Relaxed point defects in TeS3Cd2Hg2 (Cmm2)

Each is one defect in a periodic cell, named by the atoms that it adds and removes. Nearby atoms may have rearranged, and its site needn't be the most stable one. Unless it was free, the lattice is the bulk crystal's, which may come from another functional.

One S vacancy (Cd12Hg12S17Te6, charge +2), loosely relaxed in r2SCAN+rVV10:
47
Lattice="8.5745 0 6.012 8.5745 0 -6.012 4.2873 12.789 0" pbc="T T T"
Te 8.665 0.105 -5.814
Cd 10.322 4.936 -4.812
Cd 10.925 8.584 -4.441
Cd 10.616 12.753 -4.3
S 6.274 2.209 -3.096
S 14.954 6.423 -2.992
S 10.671 6.505 -2.952
S 15.056 10.528 -2.953
S 10.768 10.636 -2.987
Hg 8.45 6.478 -1.653
Hg 8.583 10.624 -1.691
Hg 4.142 2.085 -1.578
Hg 12.872 6.497 -1.55
Hg 12.868 10.575 -1.562
Hg 17.283 10.572 -1.647
Hg 4.29 6.36 -1.491
Hg 13.548 1.851 -1.245
Hg 7.881 2.405 -1.242
Te 8.742 0.095 -0.094
Te 12.675 4.176 -0.104
S 16.938 4.296 -0.122
S 4.275 8.527 -0.056
S 8.765 12.761 -0.116
S 8.445 4.433 0.044
S 12.854 8.535 -0.007
S 17.26 12.617 0.043
Te 17.134 8.497 0.119
Te 8.584 8.558 0.115
Te 4.182 4.164 0.208
Cd 6.807 12.119 1.212
Cd 14.969 4.357 1.5
Cd 10.739 12.696 1.498
Cd 10.467 4.28 1.573
Cd 6.213 8.462 1.552
Cd 10.92 8.485 1.619
Cd 14.795 8.569 1.612
Cd 15.245 12.776 1.581
Cd 6.524 4.295 1.72
S 6.585 2.049 2.918
S 10.718 2.136 2.908
S 10.746 6.355 3.004
S 14.907 6.408 2.975
S 10.814 10.649 2.977
S 14.98 10.692 3.003
Hg 8.571 6.438 4.315
Hg 8.725 2.19 4.43
Hg 12.869 10.691 4.517

One S vacancy (Cd12Hg12S17Te6, charge -2), relaxed in r2SCAN+rVV10:
47
Lattice="8.5745 0 6.012 8.5745 0 -6.012 4.2873 12.789 0" pbc="T T T"
Te 8.784 0.095 -5.728
Cd 10.902 8.557 -4.368
Cd 6.299 0.069 -4.348
Cd 10.232 4.324 -4.245
S 6.405 2.173 -2.952
S 14.9 6.382 -2.976
S 10.823 10.683 -2.982
S 10.639 6.483 -2.926
S 15.079 10.556 -2.925
Hg 12.234 1.623 -2.391
Hg 9.219 2.62 -2.377
Hg 8.616 10.742 -1.669
Hg 4.293 2.11 -1.594
Hg 8.469 6.218 -1.451
Hg 4.248 6.321 -1.459
Hg 17.27 10.811 -1.459
Hg 12.778 6.325 -1.386
Hg 12.957 10.733 -1.389
Te 12.723 3.836 -0.262
Te 8.688 0.429 -0.247
S 8.703 12.762 -0.052
S 17.002 4.294 -0.037
S 4.275 8.525 -0.012
S 12.851 8.529 0.025
S 12.948 0.061 0.05
S 8.471 4.19 0.065
Te 17.163 8.487 0.073
Te 8.542 8.56 0.064
Te 4.067 4.173 0.283
Cd 10.859 0.022 1.487
Cd 6.483 0.125 1.491
Cd 14.921 4.16 1.477
Cd 10.571 4.257 1.488
Cd 6.23 8.495 1.634
Cd 14.838 8.483 1.644
Cd 10.867 8.581 1.644
Cd 6.549 4.204 1.679
Cd 6.904 12.718 1.763
S 10.723 2.141 2.984
S 14.898 6.302 2.989
S 10.734 6.376 2.967
S 14.985 10.685 2.963
S 10.823 10.762 2.992
S 6.451 2.106 3.088
Hg 8.542 6.304 4.35
Hg 8.594 2.153 4.415
Hg 12.916 10.728 4.559

One S vacancy (Cd12Hg12S17Te6, charge -1, atomic moments summing to 0.6 μB), relaxed in r2SCAN+rVV10:
47
Lattice="8.5745 0 6.012 8.5745 0 -6.012 4.2873 12.789 0" pbc="T T T"
Te 8.777 0.088 -5.752
Cd 10.89 8.545 -4.357
Cd 10.257 4.284 -4.242
S 6.483 2.171 -2.976
S 14.922 6.356 -2.998
S 10.801 10.707 -3.006
S 10.631 6.434 -2.929
S 15.092 10.606 -2.926
Hg 12.187 1.819 -2.273
Hg 9.234 2.411 -2.29
Hg 4.327 2.129 -1.599
Hg 8.623 10.734 -1.65
Hg 8.44 6.235 -1.464
Hg 4.229 6.356 -1.464
Hg 17.304 10.798 -1.471
Hg 12.794 6.352 -1.425
Hg 12.942 10.699 -1.428
Te 8.677 0.357 -0.2
Te 12.729 3.898 -0.209
S 4.397 0.001 -0.024
S 12.919 0.11 -0.027
S 8.494 4.15 -0.008
S 17.026 4.264 -0.015
S 4.279 8.526 0.018
S 12.852 8.528 0.009
Te 17.158 8.499 0.076
Te 8.553 8.552 0.068
Te 4.075 4.184 0.263
Cd 10.883 0.025 1.504
Cd 6.456 0.102 1.512
Cd 14.954 4.189 1.492
Cd 10.536 4.26 1.505
Cd 14.862 0.076 1.601
Cd 6.561 4.184 1.625
Cd 6.251 8.507 1.649
Cd 14.832 8.5 1.638
Cd 10.876 8.566 1.64
Cd 6.883 12.755 1.765
S 10.724 2.142 2.989
S 14.885 6.319 2.989
S 10.719 6.371 2.974
S 10.841 10.747 2.993
S 15.003 10.694 2.968
S 6.368 2.102 3.082
Hg 8.562 2.141 4.405
Hg 8.535 6.318 4.368
Hg 12.937 10.694 4.553

One Te vacancy (Cd12Hg12S18Te5, charge +2), relaxed in r2SCAN+rVV10:
47
Lattice="8.5745 0 6.012 8.5745 0 -6.012 4.2873 12.789 0" pbc="T T T"
Cd 10.565 4.281 -4.433
Cd 10.878 8.502 -4.433
S 6.49 2.119 -3.066
S 10.655 2.114 -3.08
S 10.784 10.672 -3.08
S 14.948 10.666 -3.066
S 10.721 6.391 -3.03
Hg 4.363 2.132 -1.584
Hg 12.788 2.136 -1.605
Hg 8.584 6.326 -1.605
Hg 12.862 6.466 -1.603
Hg 8.655 10.662 -1.599
Hg 17.08 10.658 -1.585
Hg 8.581 2.229 -1.53
Hg 12.858 10.563 -1.529
S 4.279 0 -0.061
S 12.865 0.003 -0.068
Te 8.581 0.002 0.046
S 17.148 4.242 -0.002
S 8.579 4.278 -0.001
S 4.293 8.547 -0.002
S 12.854 8.513 -0.001
Te 4.302 4.287 0.074
Te 12.848 4.278 0.065
Te 8.592 8.512 0.062
Te 17.14 8.506 0.074
Cd 10.564 12.783 1.547
Cd 10.881 0.003 1.555
Cd 6.609 4.255 1.597
Cd 10.554 4.256 1.6
Cd 15.153 4.282 1.578
Cd 6.293 8.505 1.577
Cd 10.884 8.528 1.605
Cd 14.831 8.533 1.591
Cd 14.573 0.005 1.735
Cd 6.857 12.779 1.737
S 6.413 2.088 3.017
S 10.739 2.094 3.029
S 6.424 6.39 2.984
S 10.722 6.39 2.998
S 15.02 6.402 2.982
S 10.7 10.697 3.027
S 15.027 10.692 3.017
Hg 8.572 2.521 4.201
Hg 12.866 10.267 4.199
Hg 8.569 6.353 4.387
Hg 12.882 6.438 4.386

One Te vacancy (Cd12Hg12S18Te5, charge -2), relaxed in r2SCAN+rVV10:
47
Lattice="8.5745 0 6.012 8.5745 0 -6.012 4.2873 12.789 0" pbc="T T T"
Cd 10.52 4.259 -4.51
Cd 10.917 8.529 -4.507
S 10.576 1.993 -3.244
S 10.843 10.785 -3.226
S 6.372 2.16 -3.086
S 10.724 6.391 -3.069
S 15.069 10.628 -3.1
Hg 12.763 2.004 -1.835
Hg 8.648 10.793 -1.808
Hg 4.133 2.1 -1.739
Hg 12.95 10.622 -1.655
Hg 17.307 10.694 -1.733
Hg 8.496 2.174 -1.64
Hg 8.578 6.351 -1.58
Hg 12.885 6.442 -1.58
Hg 16.438 1.394 -0.584
Hg 5.004 11.396 -0.637
S 4.333 0.021 -0.104
S 17.113 4.136 -0.051
S 17.096 12.779 -0.12
Te 8.571 -0.001 0.036
S 8.58 4.249 -0.032
Te 12.781 4.162 -0.012
Te 4.319 4.256 0.022
S 12.856 8.547 -0.04
Te 17.125 8.528 0.01
S 4.327 8.646 -0.04
Te 8.662 8.626 -0.005
Cd 14.939 0.115 1.323
Cd 6.473 12.662 1.299
Cd 15.144 4.326 1.525
Cd 6.3 8.453 1.528
Cd 10.924 0.061 1.59
Cd 6.616 4.173 1.63
Cd 14.828 8.602 1.613
Cd 10.515 12.737 1.601
Cd 10.526 4.135 1.678
Cd 10.925 8.663 1.682
S 10.733 6.397 2.931
S 6.441 2.058 3.002
S 6.475 6.361 2.986
S 14.98 6.424 2.982
S 14.997 10.725 2.972
S 10.482 2.046 3.108
S 10.955 10.751 3.115
Hg 8.66 6.208 4.493
Hg 12.816 6.574 4.499

One Te vacancy (Cd12Hg12S18Te5, charge -1, atomic moments summing to 0.6 μB), relaxed in r2SCAN+rVV10:
47
Lattice="8.5745 0 6.012 8.5745 0 -6.012 4.2873 12.789 0" pbc="T T T"
Cd 10.523 4.246 -4.52
Cd 10.91 8.545 -4.51
S 10.573 1.985 -3.252
S 10.857 10.802 -3.238
S 6.421 2.135 -3.124
S 10.725 6.392 -3.095
S 15.019 10.66 -3.142
Hg 12.737 2.032 -1.831
Hg 4.174 2.12 -1.753
Hg 8.695 10.768 -1.806
Hg 17.262 10.672 -1.75
Hg 8.524 2.181 -1.61
Hg 8.597 6.349 -1.578
Hg 12.864 6.442 -1.574
Hg 12.931 10.615 -1.62
S 4.29 0.02 -0.104
S 17.102 4.06 -0.061
S 4.333 8.721 -0.052
S 17.135 12.78 -0.122
S 8.577 4.249 -0.014
Te 12.761 4.163 0.006
Te 4.338 4.262 0.025
S 12.859 8.545 -0.021
Te 17.106 8.526 0.019
Te 8.681 8.623 0.009
Te 8.574 0 0.065
Cd 14.952 0.134 1.294
Cd 6.449 12.658 1.269
Cd 15.133 4.331 1.519
Cd 6.309 8.452 1.521
Cd 10.947 0.062 1.602
Cd 10.492 12.732 1.607
Cd 6.626 4.15 1.665
Cd 10.512 4.152 1.707
Cd 10.935 8.64 1.709
Cd 14.818 8.629 1.653
S 6.451 6.362 2.985
S 10.729 6.394 2.988
S 14.999 6.425 2.982
S 6.467 2.024 3.075
S 10.49 2.043 3.137
S 10.946 10.752 3.141
S 14.979 10.754 3.053
Hg 8.611 6.195 4.499
Hg 12.855 6.588 4.503
Hg 8.15 1.378 5.246
Hg 13.295 11.383 5.208

One Hg vacancy (Cd12Hg11S18Te6, charge -2), relaxed in r2SCAN+rVV10:
47
Lattice="8.5745 0 6.012 8.5745 0 -6.012 4.2873 12.789 0" pbc="T T T"
Te 12.861 12.764 -5.908
Cd 10.89 8.506 -4.381
Cd 10.535 4.125 -4.322
S 6.471 6.371 -3.014
S 10.685 6.358 -3.01
S 14.995 6.398 -2.998
S 10.755 10.65 -3.017
S 14.976 10.66 -3.019
S 6.538 2.048 -2.949
S 10.602 2.041 -2.934
Hg 4.37 2.078 -1.724
Hg 12.779 2.093 -1.722
Hg 12.825 6.453 -1.551
Hg 8.585 10.778 -1.635
Hg 17.144 10.797 -1.636
Hg 8.596 6.109 -1.422
Hg 12.869 10.846 -1.369
Te 8.574 0.542 -0.302
S 4.329 0.011 -0.028
S 12.821 0.022 -0.022
S 8.557 4.066 0.007
S 17.146 4.243 0.025
S 4.28 8.516 -0.012
Te 8.543 8.516 -0.003
S 12.859 8.583 -0.021
Te 17.171 8.561 0.034
Te 4.252 4.216 0.082
Te 12.879 4.234 0.086
Cd 6.484 0.022 1.426
Cd 10.666 0.017 1.424
Cd 2.387 0.042 1.606
Cd 14.767 0.032 1.612
Cd 6.625 4.267 1.584
Cd 10.5 4.256 1.573
Cd 6.265 8.536 1.607
Cd 10.855 8.538 1.563
Cd 14.846 8.491 1.587
Cd 15.18 4.137 1.681
S 10.739 10.702 2.929
S 14.986 10.684 2.915
S 6.438 2.112 2.987
S 10.706 2.11 2.985
S 10.731 6.404 2.987
Hg 8.574 2.163 4.432
Hg 12.908 6.409 4.436
Hg 12.875 10.615 4.408
Hg 8.587 6.297 4.457

One Hg vacancy (Cd12Hg11S18Te6, charge -1, atomic moments summing to 0.7 μB), relaxed in r2SCAN+rVV10:
47
Lattice="8.5745 0 6.012 8.5745 0 -6.012 4.2873 12.789 0" pbc="T T T"
Te 12.86 12.759 -5.917
Cd 10.894 8.492 -4.379
Cd 10.506 4.121 -4.285
S 10.692 6.348 -2.989
S 6.455 6.376 -3.004
S 14.999 6.395 -2.992
S 10.762 10.641 -3.005
S 14.985 10.652 -3.008
S 6.556 2.018 -2.903
S 10.574 2.006 -2.883
Hg 4.356 2.079 -1.727
Hg 12.794 2.096 -1.728
Hg 8.571 10.744 -1.664
Hg 17.181 10.773 -1.663
Hg 12.842 6.452 -1.541
Hg 8.591 6.115 -1.419
Hg 12.881 10.832 -1.389
Te 8.587 0.559 -0.314
S 4.276 0.001 -0.056
S 12.873 0.02 -0.045
S 8.548 4.045 -0.008
S 17.138 4.239 0.043
S 4.279 8.514 -0.018
Te 8.536 8.521 -0.001
S 12.856 8.61 -0.027
Te 17.177 8.564 0.034
Te 4.226 4.192 0.102
Te 12.889 4.226 0.09
Cd 6.376 0.078 1.404
Cd 10.783 0.067 1.422
Cd 2.36 0.014 1.614
Cd 14.795 0.007 1.623
Cd 6.619 4.285 1.573
Cd 10.494 4.275 1.555
Cd 6.259 8.527 1.609
Cd 10.85 8.547 1.564
Cd 14.849 8.493 1.581
Cd 15.186 4.139 1.714
S 10.771 10.748 2.883
S 14.967 10.719 2.872
S 6.446 2.124 2.978
S 10.694 2.127 2.978
S 10.731 6.411 2.981
Hg 12.884 10.601 4.412
Hg 8.571 2.172 4.451
Hg 8.597 6.299 4.463
Hg 12.892 6.397 4.453

One Cd vacancy (Cd11Hg12S18Te6, charge -2), relaxed in r2SCAN+rVV10:
47
Lattice="8.5745 0 6.012 8.5745 0 -6.012 4.2873 12.789 0" pbc="T T T"
Te 13.359 12.78 -5.619
Cd 10.548 4.256 -4.403
Cd 10.9 8.555 -4.443
S 10.648 2.063 -3.178
S 14.927 10.718 -3.186
S 6.445 2.102 -3.067
S 10.734 10.692 -3.065
S 10.719 6.419 -3.029
Hg 12.674 2.044 -1.725
Hg 8.662 2.153 -1.655
Hg 16.951 10.756 -1.727
Hg 4.337 1.908 -1.589
Hg 12.953 10.625 -1.648
Hg 8.622 10.868 -1.599
Hg 8.587 6.325 -1.539
Hg 12.857 6.458 -1.543
S 12.914 0 -0.049
Te 4.276 4.216 0.016
S 8.551 4.233 0.005
S 17.15 4.214 -0.028
S 12.844 8.545 0.009
S 4.292 8.572 -0.038
Te 8.564 8.578 0.042
Te 17.145 8.569 0.023
S 8.393 12.782 0.026
Te 12.853 4.206 0.053
Te 12.825 12.786 0.094
Cd 15.038 0.002 1.392
Cd 10.401 12.783 1.523
Cd 10.933 -0.001 1.57
Cd 6.566 4.202 1.611
Cd 10.536 4.233 1.613
Cd 15.19 4.254 1.587
Cd 6.246 8.514 1.617
Cd 10.865 8.557 1.62
Cd 14.842 8.555 1.604
S 6.422 2.079 3.031
S 10.694 2.115 3.007
S 6.423 6.359 2.997
S 10.717 6.392 2.992
S 15.014 6.395 2.986
S 10.706 10.69 3.026
S 14.982 10.67 3.004
Hg 8.517 1.9 4.54
Hg 8.576 6.293 4.47
Hg 12.874 6.488 4.467
Hg 12.791 10.891 4.53

One Cd vacancy (Cd11Hg12S18Te6, charge -1, atomic moments summing to 0.7 μB), relaxed in r2SCAN+rVV10:
47
Lattice="8.5745 0 6.012 8.5745 0 -6.012 4.2873 12.789 0" pbc="T T T"
Te 13.341 12.755 -5.613
Cd 10.537 4.268 -4.433
Cd 10.887 8.555 -4.44
S 10.621 2.045 -3.212
S 14.934 10.74 -3.19
S 10.737 10.687 -3.051
S 6.446 2.135 -3.044
S 10.713 6.41 -3.037
Hg 12.67 1.997 -1.744
Hg 16.946 10.748 -1.715
Hg 4.319 1.936 -1.603
Hg 8.667 2.161 -1.626
Hg 12.965 10.611 -1.647
Hg 8.628 10.885 -1.574
Hg 8.587 6.326 -1.544
Hg 12.851 6.47 -1.549
S 4.071 0.026 0.034
S 12.94 0 -0.047
Te 4.287 4.239 0.023
S 8.553 4.238 0.001
Te 12.826 4.184 0.012
S 17.137 4.208 -0.041
S 12.84 8.544 0.01
S 4.298 8.574 -0.02
Te 8.572 8.582 0.038
Te 17.146 8.564 0.014
Te 12.816 12.778 0.086
Cd 14.998 0.029 1.492
Cd 10.395 12.772 1.529
Cd 10.929 0.015 1.554
Cd 6.576 4.194 1.624
Cd 10.534 4.243 1.615
Cd 15.166 4.259 1.56
Cd 6.266 8.519 1.633
Cd 14.844 8.536 1.591
Cd 10.866 8.573 1.63
S 6.435 2.06 3.045
S 10.684 2.116 3.009
S 6.419 6.358 2.996
S 10.718 6.4 2.992
S 15.008 6.387 2.982
S 15.019 10.67 2.98
S 10.731 10.71 3.066
Hg 12.868 6.5 4.449
Hg 8.568 6.293 4.459
Hg 12.886 10.797 4.479
Hg 8.528 1.906 4.556

One interstitial S atom (Cd12Hg12S19Te6, charge -2), relaxed in r2SCAN+rVV10:
49
Lattice="8.5745 0 6.012 8.5745 0 -6.012 4.2873 12.789 0" pbc="T T T"
Te 8.585 0.002 -5.92
Cd 10.477 4.407 -4.479
Cd 10.917 8.635 -4.474
Cd 10.885 0.034 -4.385
Cd 6.357 0.018 -4.229
S 10.53 2.369 -3.108
S 10.716 6.512 -3.08
S 14.767 10.483 -3.099
S 6.476 2.227 -2.982
S 10.757 10.616 -2.95
S 12.864 0.003 -2.837
Hg 4.309 2.052 -1.652
Hg 12.869 6.377 -1.708
Hg 8.569 10.731 -1.652
Hg 8.594 6.443 -1.627
Hg 12.925 2.023 -1.484
Hg 8.626 2.188 -1.548
Hg 12.894 10.544 -1.485
Hg 17.122 10.766 -1.488
S 8.565 12.786 -0.212
S 8.605 4.355 -0.104
S 17.109 4.408 -0.063
S 4.236 8.437 -0.102
S 12.881 8.376 -0.065
Te 12.858 4.232 0.019
Te 17.142 8.556 0.022
Te 4.285 4.224 0.088
Te 8.57 8.56 0.089
Te 12.844 12.785 0.1
S 17.144 12.785 0.488
Cd 10.505 4.144 1.526
Cd 6.682 4.33 1.51
Cd 10.947 8.359 1.542
Cd 6.167 8.476 1.499
Cd 15.191 4.267 1.563
Cd 14.804 8.52 1.555
Cd 10.541 12.754 1.621
Cd 15.074 12.761 1.792
S 6.679 2.308 2.905
S 10.729 6.253 2.938
S 6.437 6.406 2.937
S 10.904 10.413 2.897
S 15.008 6.397 2.951
S 14.965 10.548 3.035
S 10.689 2.171 3.057
Hg 8.589 6.409 4.312
Hg 12.867 6.348 4.393
Hg 8.556 2.245 4.518
Hg 12.813 10.601 4.454

One interstitial S atom (Cd12Hg12S19Te6, charge -1, atomic moments summing to 0.7 μB), relaxed in r2SCAN+rVV10:
49
Lattice="8.5745 0 6.012 8.5745 0 -6.012 4.2873 12.789 0" pbc="T T T"
Te 8.564 0.01 -5.921
Cd 10.52 4.405 -4.468
Cd 10.92 8.617 -4.462
Cd 6.333 0.012 -4.244
S 10.583 2.341 -3.088
S 10.712 6.502 -3.063
S 14.819 10.487 -3.076
S 6.489 2.213 -2.989
S 10.763 10.622 -2.96
S 12.863 0.002 -2.84
Hg 4.315 2.065 -1.651
Hg 12.864 6.39 -1.691
Hg 8.566 10.712 -1.655
Hg 8.58 6.407 -1.622
Hg 12.905 2.062 -1.528
Hg 8.628 2.182 -1.549
Hg 12.893 10.539 -1.492
Hg 17.127 10.721 -1.536
S 8.565 12.783 -0.227
S 8.596 4.326 -0.086
S 4.247 8.464 -0.085
Te 12.867 4.235 0.04
S 17.138 4.399 -0.036
S 12.857 8.393 -0.044
Te 17.139 8.559 0.041
Te 4.294 4.235 0.073
Te 8.565 8.544 0.073
Te 12.866 12.782 0.098
S 12.849 0.002 0.401
Cd 10.507 4.162 1.538
Cd 6.663 4.332 1.521
Cd 10.91 8.361 1.549
Cd 6.189 8.462 1.507
Cd 2.312 0.017 1.576
Cd 15.206 4.266 1.572
Cd 14.793 8.521 1.561
Cd 10.538 12.763 1.571
Cd 15.093 12.772 1.79
S 6.624 2.297 2.935
S 15.006 6.397 2.947
S 10.851 10.437 2.912
S 10.734 6.265 2.954
S 6.437 6.402 2.961
S 14.953 10.562 3.028
S 10.682 2.173 3.059
Hg 8.594 6.403 4.326
Hg 12.878 6.381 4.4
Hg 8.558 2.259 4.52
Hg 12.809 10.61 4.452

One interstitial Te atom (Cd12Hg12S18Te7, charge -2), loosely relaxed in r2SCAN+rVV10:
49
Lattice="8.5745 0 6.012 8.5745 0 -6.012 4.2873 12.789 0" pbc="T T T"
Te 8.782 0.026 -5.782
Cd 10.491 4.187 -4.496
Cd 10.755 8.509 -4.414
S 10.735 2.101 -3.076
S 6.556 2.213 -3.109
S 10.58 6.309 -3.118
S 10.634 10.672 -3.094
S 14.623 10.6 -2.764
Hg 4.243 2.326 -2.097
Hg 12.858 6.194 -1.971
Hg 8.423 6.485 -1.667
Hg 12.814 1.96 -1.572
Hg 17.04 6.443 -1.56
Hg 8.678 1.969 -1.543
Hg 12.532 10.178 -1.462
Hg 8.791 11.084 -1.344
Hg 16.972 10.62 -1.153
S 4.295 0.525 -0.274
S 8.521 4.261 -0.233
S 12.716 8.043 -0.231
Te 4.237 4.231 -0.011
Te 12.805 4.239 0.012
S 17.088 4.297 -0.033
Te 8.506 8.625 0.038
S 4.199 8.577 0.103
Te 12.821 12.589 0.083
S 12.812 0.094 0.177
Te 16.834 8.399 0.338
Cd 6.288 0.716 1.37
Cd 10.412 4.316 1.415
Cd 6.622 4.365 1.402
Cd 15.126 4.356 1.538
Cd 10.774 8.101 1.495
Cd 14.905 0.036 1.58
Cd 6.209 8.697 1.664
Cd 15.09 12.733 1.733
Cd 14.394 8.691 1.785
Cd 6.955 12.609 1.787
S 12.263 9.876 2.408
Te 9.365 11.287 2.459
S 10.538 2.225 2.846
S 6.474 6.432 2.831
S 14.829 6.417 2.97
S 6.462 2.491 3.118
S 10.61 6.19 3.112
S 15.352 10.745 3.182
Hg 8.592 2.148 4.523
Hg 12.935 10.768 4.533
Hg 12.812 6.578 4.558

One interstitial Hg atom (Cd12Hg13S18Te6, charge +2), loosely relaxed in r2SCAN+rVV10:
49
Lattice="8.5745 0 6.012 8.5745 0 -6.012 4.2873 12.789 0" pbc="T T T"
Cd 10.467 4.295 -4.511
Cd 10.878 8.449 -4.388
Cd 6.329 0.113 -4.224
S 10.63 2.101 -3.188
S 14.784 10.596 -3.214
S 10.695 10.624 -3.065
S 10.719 6.338 -3.017
S 6.473 2.239 -2.93
Hg 12.834 2.283 -2.062
Hg 4.296 2.063 -1.579
Hg 8.64 2.247 -1.577
Hg 12.844 6.243 -1.602
Hg 8.571 6.303 -1.64
Hg 8.567 10.647 -1.598
Hg 12.661 10.49 -1.449
S 17.097 4.453 -0.095
S 4.156 8.397 -0.108
S 12.977 8.38 -0.127
Hg 17.153 10.893 -0.053
S 8.569 12.741 -0.067
Te 16.986 0.011 -0.042
Te 12.89 4.073 0.028
S 8.611 4.275 -0.043
Te 17.161 8.252 -0.014
Te 12.986 12.773 -0.034
Te 4.26 4.223 0.093
Te 8.561 8.461 0.054
S 12.848 0.427 0.236
Cd 2.201 -0.001 1.381
Cd 6.124 8.383 1.432
Cd 11.012 8.406 1.414
Cd 10.634 12.787 1.41
Cd 6.631 4.175 1.493
Cd 10.575 4.175 1.525
Cd 15.188 4.269 1.556
Cd 14.845 8.47 1.585
Cd 10.793 0.109 1.78
S 10.923 10.591 2.808
S 6.505 2.057 2.9
S 6.345 6.317 2.883
S 10.809 6.338 2.868
S 15.008 10.62 2.947
S 15.009 6.371 2.97
Hg 8.565 10.415 2.988
S 10.664 2.21 3.113
Hg 8.582 6.235 3.949
Hg 12.898 6.292 4.36
Hg 8.527 2.339 4.517
Hg 13.074 10.499 4.59

One interstitial Cd atom (Cd13Hg12S18Te6, charge +2), loosely relaxed in r2SCAN+rVV10:
49
Lattice="8.5745 0 6.012 8.5745 0 -6.012 4.2873 12.789 0" pbc="T T T"
Cd 10.527 4.324 -4.454
Cd 10.716 0.177 -4.414
Cd 10.863 8.547 -4.434
S 10.703 10.68 -3.061
S 6.482 2.156 -3.024
S 10.683 2.242 -3.002
S 10.76 6.426 -3.031
S 14.99 6.43 -3.019
S 14.983 10.73 -2.976
Hg 4.281 2.272 -1.823
Hg 8.586 6.086 -1.822
Hg 12.867 2.191 -1.701
Hg 12.883 6.383 -1.581
Hg 8.586 10.653 -1.649
Hg 8.577 2.236 -1.547
Hg 12.618 10.514 -1.428
Hg 17.146 10.826 -1.199
Te 8.645 0.002 0.02
Te 17.072 0.001 -0.009
S 12.86 0.189 0.022
S 8.576 4.298 -0.007
S 17.141 4.332 -0.017
Te 8.573 8.346 0.001
S 4.258 8.443 -0.015
Te 17.139 8.446 0.049
S 12.87 8.465 0.002
Te 4.296 4.171 0.117
Te 12.863 4.249 0.097
S 8.572 12.78 0.082
Cd 10.899 0.038 1.615
Cd 14.833 0.047 1.604
Cd 6.419 0.168 1.609
Cd 6.625 4.332 1.589
Cd 10.545 4.283 1.579
Cd 15.184 4.286 1.574
Cd 6.182 8.529 1.617
Cd 10.952 8.508 1.638
Cd 14.847 8.52 1.584
Cd 8.566 10.68 1.632
S 15.032 10.662 2.949
S 6.471 2.233 3.016
S 10.66 2.152 2.989
S 10.748 6.386 2.996
S 14.97 6.404 2.995
S 10.717 10.724 3.038
Hg 8.589 6.312 4.322
Hg 8.577 2.279 4.487
Hg 12.858 6.322 4.457
Hg 13.133 10.494 4.587

S in place of one Hg atom (Cd12Hg11S19Te6, charge +2), relaxed in r2SCAN+rVV10:
48
Lattice="8.5745 0 6.012 8.5745 0 -6.012 4.2873 12.789 0" pbc="T T T"
Te 8.551 0.052 -5.948
Cd 10.359 4.452 -4.44
Cd 10.883 8.516 -4.413
S 6.35 2.06 -3.087
S 6.409 6.398 -2.988
S 10.722 10.624 -2.973
S 15.048 10.595 -2.973
S 10.367 2.061 -2.887
S 10.646 6.437 -2.943
S 8.704 2.176 -1.796
Hg 12.87 6.5 -1.656
Hg 17.338 10.597 -1.741
Hg 8.5 10.661 -1.675
Hg 4.297 2.11 -1.562
Hg 12.881 10.521 -1.622
Hg 8.494 6.282 -1.468
Hg 13.424 1.972 -1.254
Te 8.617 0.229 -0.208
S 17.168 12.656 -0.057
S 8.558 12.771 -0.059
Te 12.783 4.288 0.007
S 17.026 4.271 -0.03
S 4.266 8.512 -0.015
S 12.866 8.549 -0.016
S 8.55 4.27 0.087
Te 8.565 8.562 0.077
Te 17.145 8.564 0.077
Te 4.174 4.205 0.189
Cd 6.24 0.068 1.489
Cd 10.932 0.085 1.537
Cd 6.595 12.523 1.471
Cd 6.553 4.307 1.62
Cd 10.524 4.343 1.634
Cd 15.069 4.28 1.614
Cd 6.237 8.499 1.574
Cd 10.897 8.532 1.585
Cd 14.827 8.523 1.606
Cd 19.106 12.677 1.603
S 6.541 2.115 2.947
S 10.866 10.749 2.873
S 14.945 10.741 2.897
S 10.77 2.168 2.95
S 6.443 6.415 3.008
S 10.734 6.439 3.029
Hg 8.717 2.237 4.415
Hg 8.589 6.375 4.441
Hg 12.869 6.386 4.483
Hg 12.918 10.583 4.491

S in place of one Hg atom (Cd12Hg11S19Te6, charge +1, atomic moments summing to 0.7 μB), loosely relaxed in r2SCAN+rVV10:
48
Lattice="8.5745 0 6.012 8.5745 0 -6.012 4.2873 12.789 0" pbc="T T T"
Te 8.552 0.023 -5.909
Cd 10.396 4.371 -4.398
Cd 10.869 8.508 -4.405
Cd 10.513 12.737 -4.377
S 6.285 2.085 -3.061
S 14.994 6.454 -2.956
S 10.742 10.631 -2.987
S 15.029 10.62 -3.015
S 10.805 1.986 -2.934
S 10.597 6.42 -2.948
S 8.992 1.984 -1.999
Hg 17.301 10.623 -1.791
Hg 12.811 6.481 -1.651
Hg 8.524 10.672 -1.683
Hg 4.273 2.139 -1.584
Hg 12.891 10.55 -1.577
Hg 8.472 6.198 -1.406
Hg 13.312 1.989 -1.271
Te 8.701 0.256 -0.235
S 8.581 12.777 -0.09
S 17.025 4.247 0.025
Te 12.745 4.304 0.043
S 4.252 8.511 -0.016
S 12.852 8.542 -0.009
S 17.171 12.643 -0.048
S 8.457 4.193 0.088
Te 8.551 8.554 0.052
Te 17.145 8.592 0.057
Te 4.175 4.235 0.179
Cd 6.264 0.119 1.453
Cd 6.64 12.631 1.494
Cd 10.945 0.105 1.562
Cd 10.429 4.343 1.604
Cd 15.038 4.258 1.65
Cd 6.234 8.507 1.567
Cd 10.871 8.545 1.584
Cd 14.828 8.525 1.599
Cd 6.533 4.353 1.66
S 10.863 10.781 2.849
S 14.95 10.738 2.902
S 6.497 2.134 2.961
S 10.702 2.189 2.966
S 10.704 6.439 3.022
S 14.98 6.412 3.022
Hg 8.661 2.199 4.456
Hg 8.589 6.343 4.493
Hg 12.856 6.397 4.455
Hg 12.912 10.595 4.485
